Relaxed structures: P42/nmc ZrO2(001) on P4/nmm BiOF(001)

1 cell of ZrO2(001) on 1 of BiOF(001), with [010] along [100]; the film is strained by +3.7% and +3.7% in the plane and −1.2% along its normal. The learned potential PET-MAD placed the film on the substrate, for up to three pairs of terminations. DFT then relaxed up to 6 Å on each side of the interface, with the rest of the substrate held and the rest of the film rigid, and the same atoms of each slab alone.

The interface (6 Bi, 6 F, 20 O and 7 Zr atoms), relaxed in r2SCAN+rVV10:
39
Lattice="3.7289 0 0 0 3.7289 0 0 0 50.4" pbc="T T F"
F 2.001 0.173 7.309
Bi 3.627 1.746 8.133
O 1.844 1.847 9.441
O 3.713 3.707 9.44
Bi 1.819 3.669 10.729
F 0.049 1.937 11.602
F 1.864 0 13.482
Bi 0 1.864 14.332
O 0 0 15.63
O 1.864 1.864 15.63
Bi 1.864 0 16.927
F 0 1.864 17.777
F 1.806 0.012 19.66
Bi 0.032 1.855 20.52
O 1.86 1.861 21.813
O 0.015 3.724 21.82
Bi 1.898 3.723 23.118
F 3.296 1.849 24.23
O 0.916 3.702 25.475
Zr 0.59 1.888 26.269
O 2.479 1.622 27.105
O 0.613 3.042 28.116
Zr 2.444 2.777 28.978
O 2.694 0.941 29.869
O 1.157 2.792 30.733
Zr 1.467 0.927 31.667
O 3.332 0.928 32.664
O 1.469 2.791 33.238
Zr 3.332 2.789 34.237
O 3.33 0.925 35.235
O 1.463 2.789 35.806
Zr 1.467 0.927 36.804
O 3.333 0.594 37.724
O 1.48 2.084 38.639
Zr 3.314 1.819 39.52
O 3.601 3.718 40.35
O 2.248 1.844 41.447
Zr 2.545 3.708 42.245
O 0.601 3.707 43.081

The strained slab of P42/nmc ZrO2(001) alone (14 O and 7 Zr atoms), relaxed in r2SCAN+rVV10:
21
Lattice="3.7289 0 0 0 3.7289 0 0 0 30.72" pbc="T T F"
O 0.592 0.049 6.529
Zr 0.593 1.993 7.358
O 2.458 1.706 8.161
O 0.603 3.049 9.25
Zr 2.435 2.769 10.09
O 2.69 0.931 10.969
O 1.177 2.783 11.863
Zr 1.505 0.918 12.791
O 3.369 0.919 13.787
O 1.506 2.782 14.361
Zr 3.37 2.78 15.361
O 3.368 0.916 16.358
O 1.501 2.78 16.93
Zr 1.505 0.918 17.928
O 3.37 0.585 18.848
O 1.518 2.075 19.763
Zr 3.352 1.81 20.644
O 3.639 3.709 21.474
O 2.286 1.835 22.571
Zr 2.582 3.699 23.369
O 0.638 3.698 24.204
